Relaxed point defects in Cs2GaCu3S4 (Ibam)

Each is one defect in a periodic cell, named by the atoms that it adds and removes. Nearby atoms may have rearranged, and its site needn't be the most stable one. Unless it was free, the lattice is the bulk crystal's, which may come from another functional.

One S vacancy (Cs12Cu18Ga6S23, charge +2), relaxed in r2SCAN:
59
Lattice="0 11.201 0 8.4591 5.6005 -7.064 -8.4591 5.6005 -7.064" pbc="T T T"
S -1.537 15.455 -11.962
S 1.493 18.181 -11.951
S -1.229 9.908 -11.926
Cu -0.027 16.895 -10.728
Cu 2.948 19.633 -10.67
Cu -2.812 8.613 -10.638
Cu -2.823 11.204 -10.589
Cu -2.893 13.807 -10.599
Ga -2.849 16.808 -10.617
Ga 2.786 16.797 -10.643
Cu -0.147 19.41 -10.615
Ga 0.015 11.076 -10.46
Cu -0.286 14.429 -10.364
Cu 2.753 10.912 -10.334
Cu 3.315 14.062 -10.345
S -1.236 12.598 -9.383
S 1.546 15.295 -9.384
S 1.273 9.651 -9.263
S -4.279 9.858 -9.297
S 4.159 12.372 -9.271
S -4.115 15.413 -9.294
S -1.522 18.146 -9.291
S 4.101 18.112 -9.284
Cs -4.298 7.051 -7.107
Cs 6.939 7.053 -7.095
Cs -7.135 9.795 -7.111
Cs -1.473 9.801 -7.068
Cs -4.125 12.639 -7.068
Cs 7.077 12.631 -7.131
Cs -6.951 15.334 -7.13
Cs 1.319 6.957 -7.042
Cs 4.116 9.732 -6.993
Cs 1.482 12.63 -7.036
Cs -1.35 15.389 -6.992
Cs 4.315 15.364 -7.048
S -4.227 4.308 -4.865
S 4.127 6.967 -4.865
S -4.316 9.843 -4.9
S 1.522 4.231 -4.838
S -1.536 6.997 -4.832
S 1.297 9.869 -4.843
S -1.31 12.617 -4.835
S 4.34 12.628 -4.84
Cu -2.587 8.779 -3.762
Cu 0.08 8.198 -3.575
Cu 0.038 3.019 -3.518
Ga -2.835 5.608 -3.544
Cu -0.016 5.603 -3.526
Ga 2.833 5.599 -3.542
Cu 2.775 8.608 -3.529
Ga -0.005 11.233 -3.52
Cu 2.827 11.194 -3.505
Cu -2.772 11.268 -3.525
Cu -2.846 13.818 -3.493
Cu 2.765 13.769 -3.549
S -1.545 4.221 -2.241
S 1.522 6.953 -2.225
S -1.296 9.847 -2.199
S 1.307 12.576 -2.176

One S vacancy (Cs12Cu18Ga6S23, charge -2), loosely relaxed in r2SCAN:
59
Lattice="0 11.201 0 8.4591 5.6005 -7.064 -8.4591 5.6005 -7.064" pbc="T T T"
S -1.292 9.799 -12.095
S -1.567 15.667 -11.919
S 1.632 18.055 -11.898
Ga 1.112 12.681 -11.508
Cu -0.199 17.302 -10.885
Cu -0.999 11.555 -10.766
Cu -0.568 14.095 -10.662
Ga 2.805 16.553 -10.656
Cu 2.842 8.491 -10.57
Cu -2.793 9.573 -10.571
Cu 2.65 11.103 -10.634
Cu 3.182 13.52 -10.634
Ga -2.969 16.908 -10.596
Cu -0.361 8.649 -10.308
Cu -3.168 13.491 -10.334
S 1.523 14.997 -9.598
S -4.5 9.73 -9.261
S 1.41 9.702 -9.276
S -4.228 15.47 -9.255
S 4.084 17.9 -9.254
S -1.551 18.162 -9.257
S 4.552 12.47 -9.134
S -1.544 12.76 -9.003
Cs 1.277 6.978 -7.187
Cs 1.411 12.514 -7.202
Cs -4.288 6.983 -7.058
Cs -1.489 9.821 -7.137
Cs -1.326 15.399 -7.052
Cs 6.795 7.008 -7.008
Cs -7.206 9.711 -6.989
Cs 4.098 9.715 -7.04
Cs -4.211 12.579 -6.982
Cs 7.186 12.658 -7.024
Cs 4.232 15.253 -7.004
Cs -6.948 15.371 -6.931
S 1.457 4.221 -4.867
S -4.193 9.697 -4.882
S 4.093 12.504 -4.869
S -4.078 4.151 -4.782
S -1.495 6.908 -4.838
S 3.952 7.014 -4.849
S 1.183 9.783 -4.834
S -1.323 12.552 -4.801
Cu 0.061 2.955 -3.492
Ga -2.769 5.51 -3.484
Cu -0.029 5.538 -3.522
Ga 2.81 5.573 -3.53
Cu 0.006 8.136 -3.505
Cu -2.716 8.521 -3.473
Cu 2.694 8.585 -3.486
Cu -2.779 11.104 -3.496
Cu 2.691 11.139 -3.517
Ga -0.053 11.167 -3.483
Cu -2.976 13.657 -3.506
Cu 2.681 13.735 -3.497
S -1.502 4.096 -2.177
S 1.466 6.901 -2.157
S -1.292 9.779 -2.132
S 1.217 12.512 -2.116

One S vacancy (Cs12Cu18Ga6S23, charge +1, atomic moments summing to 0.7 μB), relaxed in r2SCAN:
59
Lattice="0 11.201 0 8.4591 5.6005 -7.064 -8.4591 5.6005 -7.064" pbc="T T T"
S -1.541 15.455 -11.957
S -1.261 9.878 -11.919
S 1.503 18.176 -11.924
Ga 0.255 11.312 -10.743
Cu -0.055 16.923 -10.727
Cu 2.881 8.524 -10.551
Cu -2.813 8.616 -10.645
Cu -2.75 11.176 -10.596
Ga -2.86 16.792 -10.615
Ga 2.792 16.791 -10.642
Cu -0.127 19.513 -10.56
Cu 2.672 11.052 -10.451
Cu -2.87 13.759 -10.537
Cu 3.294 14.02 -10.368
Cu -0.298 14.401 -10.355
S -1.232 12.556 -9.362
S 1.548 15.291 -9.393
S -4.304 9.839 -9.3
S 4.184 12.365 -9.264
S -4.131 15.41 -9.281
S -1.528 18.136 -9.298
S 4.115 18.089 -9.283
S 1.286 9.673 -9.244
Cs -4.301 7.033 -7.089
Cs 1.315 6.953 -7.068
Cs 6.936 7.029 -7.057
Cs -7.147 9.787 -7.084
Cs -1.459 9.808 -7.145
Cs -4.121 12.627 -7.07
Cs 1.464 12.606 -7.069
Cs 7.081 12.634 -7.093
Cs -6.963 15.335 -7.076
Cs 4.107 9.712 -7.018
Cs -1.346 15.37 -7.009
Cs 4.307 15.355 -7.034
S -4.314 9.828 -4.905
S 1.515 4.228 -4.839
S -4.201 4.266 -4.846
S -1.539 6.982 -4.829
S 4.119 6.973 -4.846
S 1.285 9.858 -4.841
S -1.307 12.611 -4.834
S 4.316 12.597 -4.838
Cu -2.592 8.782 -3.777
Cu 0.079 8.184 -3.575
Cu 0.034 3.018 -3.512
Ga -2.836 5.587 -3.535
Cu -0.019 5.598 -3.514
Ga 2.833 5.597 -3.539
Cu 2.775 8.606 -3.528
Ga -0.009 11.225 -3.519
Cu 2.818 11.191 -3.512
Cu -2.767 11.275 -3.518
Cu -2.881 13.829 -3.514
Cu 2.769 13.775 -3.531
S -1.538 4.209 -2.222
S 1.515 6.945 -2.21
S -1.297 9.834 -2.199
S 1.299 12.567 -2.171

One S vacancy (Cs12Cu18Ga6S23, charge -1, atomic moments summing to 0.6 μB), loosely relaxed in r2SCAN:
59
Lattice="0 11.201 0 8.4591 5.6005 -7.064 -8.4591 5.6005 -7.064" pbc="T T T"
S -1.288 9.806 -12.12
S -1.52 15.625 -11.944
S 1.625 18.084 -11.918
Ga 1.104 12.555 -11.366
Cu -0.197 17.302 -10.919
Cu -1.06 11.482 -10.72
Ga 2.784 16.605 -10.651
Cu -2.801 9.481 -10.609
Cu 3.139 13.645 -10.578
Ga -2.925 16.88 -10.605
Cu 2.842 8.497 -10.521
Cu 2.763 11.118 -10.45
Cu -0.507 14.185 -10.542
Cu -0.343 8.651 -10.348
Cu -3.142 13.495 -10.331
S 1.525 15.061 -9.52
S -4.484 9.721 -9.274
S 1.375 9.75 -9.276
S -4.198 15.455 -9.276
S 4.073 17.943 -9.262
S -1.531 18.164 -9.279
S 4.44 12.402 -9.21
S -1.475 12.778 -9.028
Cs 1.28 6.99 -7.175
Cs -4.301 6.977 -7.091
Cs -1.498 9.811 -7.135
Cs 1.413 12.526 -7.109
Cs 7.124 12.634 -7.062
Cs 6.817 7.015 -7.025
Cs -7.195 9.717 -7.016
Cs 4.088 9.693 -7.02
Cs -4.195 12.569 -7.009
Cs -6.956 15.33 -6.99
Cs 4.219 15.272 -7.021
Cs -1.338 15.403 -7.023
S 1.463 4.218 -4.868
S -4.256 9.688 -4.884
S 4.144 12.496 -4.866
S -4.122 4.179 -4.809
S -1.503 6.921 -4.845
S 3.978 7.005 -4.843
S 1.181 9.788 -4.826
S -1.356 12.548 -4.808
Cu 0.065 2.958 -3.5
Ga -2.752 5.489 -3.53
Cu -0.017 5.545 -3.532
Ga 2.819 5.57 -3.534
Cu 0.018 8.133 -3.511
Cu -2.723 8.528 -3.52
Cu 2.707 8.581 -3.502
Cu -2.806 11.111 -3.499
Cu 2.714 11.141 -3.522
Ga -0.078 11.16 -3.488
Cu -2.976 13.682 -3.514
Cu 2.698 13.729 -3.513
S -1.512 4.098 -2.198
S 1.469 6.899 -2.165
S -1.335 9.768 -2.144
S 1.215 12.502 -2.139

One S vacancy (Cs12Cu18Ga6S23, charge -3, atomic moments summing to 0.5 μB), loosely relaxed in r2SCAN:
59
Lattice="0 11.201 0 8.4591 5.6005 -7.064 -8.4591 5.6005 -7.064" pbc="T T T"
S -1.25 9.785 -12.094
S -1.567 15.657 -11.914
S 1.646 18.072 -11.87
Ga 1.18 12.87 -11.781
Cu -0.176 17.263 -10.861
Cu -0.535 11.456 -10.705
Cu -0.625 14.037 -10.667
Ga 2.839 16.55 -10.655
Cu 2.829 8.597 -10.605
Ga -2.972 16.903 -10.603
Cu -2.714 9.893 -10.541
Cu 2.125 11.121 -10.47
Cu 3.121 13.375 -10.508
Cu -0.428 8.613 -10.286
Cu -3.215 13.541 -10.295
S 1.538 15.002 -9.615
S -4.476 9.756 -9.302
S -4.244 15.465 -9.254
S 4.126 17.879 -9.231
S -1.564 18.107 -9.237
S 1.357 9.52 -9.128
S 4.624 12.514 -9.075
S -1.573 12.647 -9.076
Cs 1.275 6.843 -7.175
Cs 1.393 12.517 -7.246
Cs 4.099 9.709 -7.054
Cs -7.196 9.81 -7.088
Cs -1.489 9.779 -7.112
Cs -1.361 15.329 -7.099
Cs -4.311 7.029 -7.037
Cs 6.825 7.01 -6.963
Cs -4.214 12.571 -6.988
Cs 7.249 12.674 -6.99
Cs 4.277 15.243 -6.976
Cs -6.928 15.459 -6.877
S 1.453 4.212 -4.874
S -1.527 6.874 -4.853
S 3.957 7.013 -4.864
S -4.138 9.755 -4.894
S 1.189 9.766 -4.867
S 4.087 12.492 -4.877
S -4.054 4.101 -4.787
S -1.293 12.554 -4.817
Cu 0.033 2.96 -3.516
Ga -2.836 5.506 -3.472
Cu -0.06 5.535 -3.541
Ga 2.796 5.591 -3.548
Cu -0.042 8.131 -3.546
Cu -2.769 8.521 -3.469
Cu 2.685 8.604 -3.486
Cu -2.739 11.11 -3.496
Ga -0.026 11.163 -3.5
Cu 2.673 11.154 -3.521
Cu -2.971 13.643 -3.497
Cu 2.684 13.748 -3.516
S -1.508 4.1 -2.183
S 1.458 6.934 -2.197
S -1.255 9.773 -2.145
S 1.228 12.527 -2.136

One Cs vacancy (Cs11Cu18Ga6S24, charge -1), relaxed in r2SCAN:
59
Lattice="0 11.201 0 8.4591 5.6005 -7.064 -8.4591 5.6005 -7.064" pbc="T T T"
S -1.253 9.848 -11.933
S -1.526 15.443 -11.854
S 1.514 18.197 -11.854
S 1.311 12.608 -11.847
Cu -2.75 8.624 -10.613
Cu 2.861 8.621 -10.583
Cu -2.818 11.203 -10.617
Ga 0.02 11.202 -10.574
Cu 2.801 11.204 -10.575
Cu -2.784 13.773 -10.6
Ga -2.857 16.802 -10.572
Cu 0.024 16.807 -10.553
Ga 2.8 16.792 -10.571
Cu -0.061 19.38 -10.576
Cu 2.875 13.788 -10.535
Cu -0.031 14.233 -10.541
S -4.33 9.807 -9.345
S 1.303 9.811 -9.251
S -4.169 15.416 -9.268
S 4.135 18.157 -9.259
S -1.316 12.54 -9.247
S 4.376 12.545 -9.246
S 1.518 15.42 -9.227
S -1.565 18.168 -9.245
Cs 1.321 7.014 -7.073
Cs -4.523 7.213 -7.069
Cs 7.151 7.202 -7.065
Cs -1.527 9.762 -7.077
Cs 4.167 9.766 -7.069
Cs 7.34 12.417 -7.069
Cs -4.283 12.496 -7.073
Cs 1.507 12.654 -7.072
Cs -6.966 15.382 -7.072
Cs -1.403 15.367 -7.077
Cs 4.436 15.373 -7.073
S -4.156 4.258 -4.878
S 1.532 4.252 -4.919
S -1.551 6.996 -4.888
S 4.151 6.994 -4.878
S 1.289 9.844 -4.897
S -1.333 12.575 -4.889
S 4.362 12.578 -4.885
S -4.343 9.838 -4.803
Cu 0.059 3.022 -3.585
Ga -2.821 5.602 -3.564
Cu -0.02 5.594 -3.595
Ga 2.839 5.595 -3.572
Cu 0.012 8.172 -3.569
Ga -0.022 11.2 -3.568
Cu 2.848 11.206 -3.562
Cu -2.88 13.778 -3.561
Cu 2.791 13.787 -3.614
Cu -2.829 8.618 -3.504
Cu 2.763 8.625 -3.536
Cu -2.782 11.198 -3.536
S -1.514 4.201 -2.301
S 1.522 6.956 -2.278
S 1.296 12.566 -2.286
S -1.27 9.811 -2.212

One Cu vacancy (Cs12Cu17Ga6S24, charge -1), relaxed in r2SCAN:
59
Lattice="0 11.201 0 8.4591 5.6005 -7.064 -8.4591 5.6005 -7.064" pbc="T T T"
S -1.274 9.871 -11.921
S 1.277 12.669 -11.906
S -1.575 15.462 -11.923
S 1.491 18.168 -11.907
Cu -2.761 8.631 -10.602
Cu 2.871 8.682 -10.581
Cu -2.794 11.203 -10.597
Ga 0.142 11.203 -10.599
Cu 2.872 13.708 -10.617
Cu -2.76 13.776 -10.594
Cu -0.064 14.231 -10.637
Ga -2.88 16.804 -10.599
Cu -0.005 16.807 -10.597
Ga 2.801 16.8 -10.598
Cu -0.065 19.381 -10.559
S 1.279 9.737 -9.292
S -4.327 9.815 -9.29
S -1.275 12.535 -9.275
S 4.381 12.629 -9.272
S -4.148 15.404 -9.27
S 1.488 15.439 -9.286
S -1.575 18.146 -9.274
S 4.133 18.144 -9.286
Cs 1.316 7.025 -7.071
Cs 6.971 7.045 -7.054
Cs -7.141 9.776 -7.061
Cs -1.491 9.759 -7.079
Cs 4.123 9.793 -7.136
Cs -4.129 12.622 -7.063
Cs 1.521 12.617 -7.139
Cs 7.139 12.647 -7.067
Cs -1.318 15.359 -7.067
Cs 4.331 15.38 -7.073
Cs -4.337 7.015 -6.998
Cs -6.94 15.392 -6.993
S -4.078 4.174 -4.86
S 1.524 4.245 -4.853
S 1.316 9.839 -4.87
S -1.256 12.574 -4.852
S 4.313 12.603 -4.863
S -1.531 6.968 -4.849
S 4.133 6.99 -4.843
S -4.322 9.86 -4.846
Cu 0.022 8.175 -3.553
Cu -2.831 13.772 -3.582
Cu 0.025 3.03 -3.517
Ga -2.919 5.601 -3.532
Cu -0.057 5.602 -3.533
Ga 2.839 5.602 -3.536
Cu -2.827 8.627 -3.492
Cu 2.777 8.616 -3.527
Cu -2.778 11.2 -3.534
Ga 0.027 11.203 -3.534
Cu 2.846 11.203 -3.535
Cu 2.777 13.789 -3.541
S -1.526 4.236 -2.218
S 1.523 6.959 -2.218
S -1.257 9.833 -2.216
S 1.316 12.566 -2.199

One Ga vacancy (Cs12Cu18Ga5S24, charge -3), loosely relaxed in r2SCAN:
59
Lattice="0 11.201 0 8.4591 5.6005 -7.064 -8.4591 5.6005 -7.064" pbc="T T T"
S -1.417 9.672 -12.155
S 1.448 12.73 -12.146
S -1.562 15.431 -11.829
S 1.55 18.199 -11.831
Cu 2.69 8.867 -10.772
Cu -2.611 13.534 -10.794
Cu 0.028 8.855 -10.618
Cu -1.313 11.191 -10.593
Cu 1.364 11.194 -10.597
Cu 0.03 13.498 -10.575
Ga -2.934 16.8 -10.597
Cu 0.003 16.812 -10.593
Ga 2.9 16.806 -10.597
Cu -2.622 8.868 -10.404
Cu 2.691 13.554 -10.424
S 1.551 15.414 -9.362
S -1.568 18.175 -9.362
S -4.392 9.727 -9.297
S 4.4 12.645 -9.273
S -4.286 15.535 -9.223
S 4.261 18.049 -9.219
S 1.44 9.662 -9.043
S -1.422 12.718 -9.038
Cs 1.327 6.972 -7.106
Cs 4.185 9.738 -7.087
Cs -1.479 9.799 -7.112
Cs 1.469 12.602 -7.104
Cs -4.182 12.669 -7.102
Cs -1.315 15.439 -7.124
Cs 6.986 7.001 -7.01
Cs -4.272 7.067 -7.042
Cs -7.134 9.825 -7.014
Cs 7.14 12.561 -7.008
Cs 4.277 15.336 -7.026
Cs -6.994 15.402 -7.03
S -4.055 4.159 -4.856
S 1.523 4.277 -4.857
S -1.524 6.956 -4.852
S 1.227 9.805 -4.867
S -4.199 9.96 -4.913
S 4.176 12.47 -4.903
S -1.254 12.632 -4.862
S 4.07 7.075 -4.826
Cu 0.03 3.047 -3.527
Ga -2.903 5.603 -3.531
Cu -0.025 5.6 -3.532
Ga 2.927 5.601 -3.531
Cu 0.032 8.155 -3.536
Cu -2.885 8.638 -3.523
Cu 2.768 8.629 -3.525
Cu -2.69 11.203 -3.533
Ga -0.023 11.202 -3.533
Cu 2.711 11.202 -3.533
Cu -2.875 13.769 -3.541
Cu 2.769 13.775 -3.539
S -1.524 4.247 -2.211
S 1.522 6.924 -2.206
S -1.256 9.772 -2.205
S 1.224 12.6 -2.198

One Ga vacancy (Cs12Cu18Ga5S24, charge -2, atomic moments summing to 0.9 μB), loosely relaxed in r2SCAN:
59
Lattice="0 11.201 0 8.4591 5.6005 -7.064 -8.4591 5.6005 -7.064" pbc="T T T"
S -1.396 9.672 -12.142
S 1.427 12.735 -12.135
S -1.546 15.415 -11.818
S 1.522 18.225 -11.812
Cu -2.609 13.541 -10.773
Cu 2.702 8.886 -10.745
Cu 0.038 8.827 -10.63
Cu -1.338 11.193 -10.592
Cu 1.381 11.197 -10.597
Cu 0.034 13.533 -10.564
Ga -2.929 16.802 -10.597
Cu 0.003 16.807 -10.596
Ga 2.885 16.804 -10.594
Cu -2.614 8.864 -10.419
Cu 2.697 13.53 -10.445
S 1.52 15.384 -9.379
S -1.547 18.191 -9.373
S -4.368 9.732 -9.298
S 4.385 12.639 -9.27
S -4.264 15.523 -9.231
S 4.231 18.061 -9.227
S 1.42 9.66 -9.059
S -1.403 12.719 -9.047
Cs 1.327 6.966 -7.079
Cs 6.973 7 -7.052
Cs -4.271 7.06 -7.056
Cs 4.185 9.744 -7.072
Cs -1.488 9.797 -7.074
Cs 1.48 12.607 -7.058
Cs -4.183 12.661 -7.096
Cs -6.982 15.395 -7.074
Cs -1.321 15.444 -7.1
Cs -7.133 9.833 -7.044
Cs 7.137 12.558 -7.033
Cs 4.278 15.342 -7.033
S -4.07 4.166 -4.861
S 1.237 9.806 -4.862
S -4.229 9.948 -4.903
S 4.196 12.484 -4.896
S -1.265 12.629 -4.855
S 1.531 4.277 -4.849
S -1.531 6.96 -4.847
S 4.093 7.071 -4.828
Cu 0.03 3.05 -3.524
Ga -2.904 5.602 -3.532
Cu -0.024 5.601 -3.532
Ga 2.938 5.601 -3.532
Cu 0.031 8.153 -3.539
Cu -2.891 8.63 -3.528
Cu 2.781 8.625 -3.534
Cu -2.709 11.203 -3.533
Ga -0.024 11.202 -3.533
Cu 2.724 11.202 -3.533
Cu -2.885 13.776 -3.538
Cu 2.78 13.78 -3.53
S -1.532 4.243 -2.218
S 1.53 6.924 -2.214
S -1.267 9.774 -2.212
S 1.234 12.598 -2.203

One interstitial S atom (Cs12Cu18Ga6S25, charge -2), loosely relaxed in r2SCAN:
61
Lattice="0 11.201 0 8.4591 5.6005 -7.064 -8.4591 5.6005 -7.064" pbc="T T T"
S 1.36 16.977 -12.031
S -1.655 10.22 -11.909
S 1.441 12.548 -11.878
S 1.341 19.861 -11.897
S -1.774 15.343 -11.825
Ga 0.443 10.51 -11.036
Cu 0.107 15.614 -10.709
Cu 0.118 18.37 -10.735
Cu -2.855 8.715 -10.621
Cu -2.998 13.713 -10.605
Ga -2.883 16.873 -10.594
Cu 2.981 13.828 -10.487
Ga 2.92 16.566 -10.532
Cu -0.062 13.114 -10.382
Cu 2.971 8.767 -10.298
Cu 2.997 11.348 -10.332
Cu -2.747 11.247 -10.215
S -1.608 18.345 -9.393
S -4.443 9.942 -9.3
S 4.069 18.211 -9.345
S 4.565 12.712 -9.17
S -4.275 15.641 -9.239
S 1.661 15.276 -9.096
S 1.467 10.197 -8.984
S -1.686 12.776 -8.957
Cs -7.009 15.762 -7.54
Cs -7.148 9.541 -7.418
Cs 1.289 7.146 -7.223
Cs -1.492 9.916 -7.165
Cs -1.36 15.528 -7.157
Cs 4.162 9.919 -7.052
Cs -4.241 7.139 -7.03
Cs 6.884 7.156 -7.01
Cs 4.319 15.481 -7.026
Cs 1.421 12.763 -6.936
Cs 7.285 12.785 -6.881
Cs -4.436 12.799 -6.84
S 1.485 4.366 -4.91
S -1.375 7.09 -4.902
S 3.9 7.184 -4.909
S 1.237 9.954 -4.895
S -1.407 12.715 -4.923
S 4.323 12.672 -4.935
S -4.004 4.464 -4.767
S -4.121 9.751 -4.846
Cu -0.085 3.147 -3.653
Cu 2.888 13.967 -3.664
Cu 0.011 5.697 -3.561
Ga 2.776 5.755 -3.562
Cu 0.12 8.313 -3.591
Cu 2.795 8.791 -3.579
Cu -2.815 11.314 -3.569
Ga -0.098 11.322 -3.64
Cu 2.859 11.371 -3.615
Ga -2.671 5.769 -3.508
Cu -2.602 8.639 -3.523
Cu -2.872 13.93 -3.541
S 1.252 12.726 -2.452
S -1.484 4.302 -2.191
S 1.454 7.053 -2.176
S -1.325 10.013 -2.199

One interstitial S atom (Cs12Cu18Ga6S25, charge -1, atomic moments summing to 0.8 μB), relaxed in r2SCAN:
61
Lattice="0 11.201 0 8.4591 5.6005 -7.064 -8.4591 5.6005 -7.064" pbc="T T T"
S -1.587 10.138 -11.989
S 1.475 19.784 -11.981
S 1.347 12.541 -11.825
S -1.76 15.306 -11.832
S 1.048 17.003 -11.775
Ga 0.494 10.417 -11.085
Cu -2.735 8.682 -10.652
Cu 0.129 15.251 -10.671
Cu 0.011 18.687 -10.717
Cu -3.004 13.747 -10.58
Ga -2.847 16.874 -10.6
Cu -0.348 12.849 -10.454
Cu 2.966 13.838 -10.542
Ga 2.844 16.634 -10.483
Cu 3.081 8.8 -10.36
Cu -2.532 11.257 -10.301
Cu 2.968 11.365 -10.303
S -4.355 9.948 -9.362
S -4.248 15.65 -9.261
S 4.073 18.221 -9.349
S -1.627 18.327 -9.304
S 4.53 12.727 -9.186
S 1.687 15.239 -9.07
S 1.45 10.124 -9.032
S -1.777 12.779 -8.859
Cs -7.026 15.746 -7.586
Cs -7.077 9.668 -7.362
Cs 1.303 7.142 -7.163
Cs 6.9 7.168 -7.084
Cs -1.502 9.91 -7.099
Cs -1.357 15.539 -7.066
Cs -4.283 7.141 -7.017
Cs 4.17 9.917 -7.043
Cs 7.263 12.776 -7.006
Cs 4.32 15.473 -7.025
Cs 1.424 12.75 -6.937
Cs -4.447 12.793 -6.82
S 1.494 4.366 -4.909
S -1.401 7.144 -4.885
S 3.943 7.168 -4.918
S -4.267 9.834 -4.868
S 1.267 9.98 -4.881
S -1.402 12.719 -4.919
S 4.368 12.659 -4.935
S -3.997 4.503 -4.756
Cu -0.053 3.168 -3.617
Cu 0.016 5.721 -3.564
Ga 2.816 5.739 -3.584
Cu 0.143 8.322 -3.605
Cu -2.724 8.711 -3.572
Cu 2.817 8.768 -3.587
Cu -2.823 11.34 -3.571
Ga -0.078 11.352 -3.636
Cu 2.86 11.374 -3.631
Cu 2.921 13.951 -3.638
Ga -2.661 5.804 -3.489
Cu -2.805 13.966 -3.544
S 1.269 12.764 -2.428
S -1.337 10.005 -2.252
S -1.469 4.329 -2.182
S 1.495 7.053 -2.204

One interstitial Cs atom (Cs13Cu18Ga6S24, charge +1), loosely relaxed in r2SCAN:
61
Lattice="0 11.201 0 8.4591 5.6005 -7.064 -8.4591 5.6005 -7.064" pbc="T T T"
Cs 1.801 20.868 -12.487
S -1.579 15.362 -11.841
S 1.222 17.91 -11.839
S -1.328 9.853 -11.733
S 1.264 12.68 -11.635
Cu -0.379 19.154 -10.692
Cu -2.78 13.717 -10.603
Ga -2.846 16.787 -10.561
Cu -2.877 8.561 -10.527
Cu -2.9 11.162 -10.479
Cu 2.922 13.963 -10.484
Ga 2.715 16.829 -10.53
Ga -0.072 11.269 -10.365
Cu -0.119 14.18 -10.439
Cu -0.145 16.643 -10.419
Cu 3.388 9.07 -10
Cu 2.746 11.542 -9.949
S -4.164 15.404 -9.288
S 4.058 18.243 -9.266
S -4.347 9.734 -9.206
S 1.377 9.895 -9.152
S 4.488 12.686 -9.168
S 1.509 15.415 -9.153
S -1.418 12.566 -9.097
S -1.627 18.097 -9.126
Cs 1.341 7.038 -7.153
Cs 4.325 15.408 -7.054
Cs -4.405 6.972 -6.961
Cs 7.009 6.994 -6.994
Cs -7.179 9.649 -7.018
Cs -1.543 9.747 -7.036
Cs -4.254 12.623 -7.044
Cs 7.152 12.627 -7.034
Cs 1.483 12.663 -6.954
Cs -1.319 15.406 -7.029
Cs 4.241 9.823 -6.946
S -1.383 12.621 -4.984
S 1.52 4.194 -4.931
S 4.164 6.899 -4.872
S -4.466 9.887 -4.898
S 4.39 12.607 -4.863
S -1.46 7.11 -4.826
S 1.29 9.828 -4.83
S -3.744 4.321 -4.652
Cu 0.496 7.856 -3.978
Cu 3.093 8.663 -3.882
Ga -0.18 11.269 -3.659
Cu 2.912 11.261 -3.664
Cu -3.059 11.354 -3.679
Cu 0.027 2.958 -3.561
Ga 2.891 5.442 -3.588
Cu -2.901 8.674 -3.649
Cu 2.791 13.822 -3.591
Cu -0.046 5.437 -3.535
Cu -2.63 13.824 -3.457
Ga -2.608 5.744 -3.371
S 1.268 12.565 -2.35
S 1.518 6.646 -2.286
S -1.642 10.09 -2.347
S -1.418 4.195 -2.096
Cs 1.18 9.544 -1.381

One interstitial Cu atom (Cs12Cu19Ga6S24, charge +1), loosely relaxed in r2SCAN:
61
Lattice="0 11.201 0 8.4591 5.6005 -7.064 -8.4591 5.6005 -7.064" pbc="T T T"
S -1.592 15.454 -11.954
S -1.364 9.872 -11.913
S 1.232 12.587 -11.929
S 1.393 18.101 -11.92
Cu -3.124 8.822 -10.841
Cu -0.728 19.259 -10.761
Cu 2.843 13.659 -10.661
Cu 4.065 8.54 -10.622
Cu 1.644 8.59 -10.594
Cu 2.803 11.015 -10.615
Cu -2.936 11.331 -10.581
Ga -0.095 11.303 -10.581
Cu -2.876 13.886 -10.619
Cu -0.115 14.199 -10.632
Cu -0.045 16.746 -10.605
Ga 2.734 16.702 -10.609
Ga -2.894 16.774 -10.586
S -4.402 9.881 -9.275
S -1.424 12.621 -9.274
S 4.36 12.573 -9.306
S 1.461 15.345 -9.299
S -4.209 15.43 -9.263
S 4.093 18.049 -9.304
S -1.556 17.976 -9.188
S 1.253 10.112 -9.147
Cs -1.571 9.696 -7.182
Cs 6.937 7.031 -7.061
Cs -4.377 7.103 -7.144
Cs 1.298 7.06 -7.114
Cs 4.127 9.796 -7.084
Cs -4.2 12.65 -7.052
Cs 7.099 12.642 -7.135
Cs -7.009 15.409 -7.108
Cs 4.286 15.385 -7.143
Cs -7.175 9.78 -7.022
Cs 1.495 12.717 -7.003
Cs -1.311 15.322 -7.042
S -4.102 4.494 -5.002
S -1.355 12.33 -5.037
S 1.545 4.335 -4.901
S 4.101 7.028 -4.905
S -1.459 7.077 -4.889
S -4.409 9.795 -4.875
S 1.344 9.847 -4.912
S 4.327 12.598 -4.864
Ga -2.753 5.723 -3.597
Cu 0.017 5.744 -3.585
Cu 2.792 8.625 -3.562
Cu -2.838 11.229 -3.553
Ga -0.004 11.163 -3.607
Cu 2.83 11.22 -3.565
Ga 2.814 5.693 -3.55
Cu 0.082 8.286 -3.548
Cu -2.879 8.661 -3.531
Cu -1.98 13.745 -3.537
Cu 2.825 13.81 -3.542
Cu 0.377 3.255 -3.297
S -1.481 4.266 -2.267
S 1.259 12.573 -2.278
S 1.506 7.002 -2.2
S -1.304 9.835 -2.243
